Relaxed structures from a DFT study of these cases:
- bulk tetragonal (P4mm) PbTiO3; stress-free
- bulk cubic perovskite SrMoO3; stress-free
- a shorted capacitor of tetragonal (P4mm) PbTiO3 (001) between MoO2-ended SrMoO3(001) electrodes; 17 cation planes thick, ending in PbO, cubic perovskite SrMoO3 strained to fit the film, abrupt single-domain model

They can include metastable forms, forms that only their symmetry keeps from distorting, and reference structures, such as a clean host or a free molecule. Many lattices were held, and may come from another functional. Learned potentials proposed many of the starting structures, and made any amorphous part.

A periodic stack of film and electrode (4 Mo, 36 O, 9 Pb, 3 Sr and 8 Ti atoms), relaxed in r2SCAN+rVV10 with its third lattice vector free:
60
Lattice="3.8785 0 0 0 3.8785 0 0 0 48.7452" pbc="T T T"
Pb 0 0 0.016
O 1.939 0 1.656
O 0 1.939 1.656
Ti 1.939 1.939 1.91
O 1.939 1.939 3.717
Pb 0 0 4.074
O 1.939 0 5.74
O 0 1.939 5.74
Ti 1.939 1.939 6.009
O 1.939 1.939 7.813
Pb 0 0 8.163
O 1.939 0 9.832
O 0 1.939 9.832
Ti 1.939 1.939 10.103
O 1.939 1.939 11.906
Pb 0 0 12.254
O 1.939 0 13.923
O 0 1.939 13.923
Ti 1.939 1.939 14.191
O 1.939 1.939 15.998
Pb 0 0 16.338
O 1.939 0 18.01
O 0 1.939 18.01
Ti 1.939 1.939 18.268
O 1.939 1.939 20.084
Pb 0 0 20.402
O 1.939 0 22.088
O 0 1.939 22.088
Ti 1.939 1.939 22.319
O 1.939 1.939 24.157
Pb 0 0 24.418
O 1.939 0 26.151
O 0 1.939 26.151
Ti 1.939 1.939 26.323
O 1.939 1.939 28.199
Pb 0 0 28.358
O 1.939 0 30.215
O 0 1.939 30.215
Ti 1.939 1.939 30.298
Pb 0 0 32.205
O 1.939 1.939 32.218
O 1.939 0 34.314
O 0 1.939 34.314
Mo 1.939 1.939 34.307
Sr 0 0 36.325
O 1.939 1.939 36.332
O 1.939 0 38.356
O 0 1.939 38.356
Mo 1.939 1.939 38.361
Sr 0 0 40.378
O 1.939 1.939 40.376
O 1.939 0 42.377
O 0 1.939 42.377
Mo 1.939 1.939 42.389
O 1.939 1.939 44.385
Sr 0 0 44.472
O 1.939 0 46.337
O 0 1.939 46.337
Mo 1.939 1.939 46.437
O 1.939 1.939 48.384
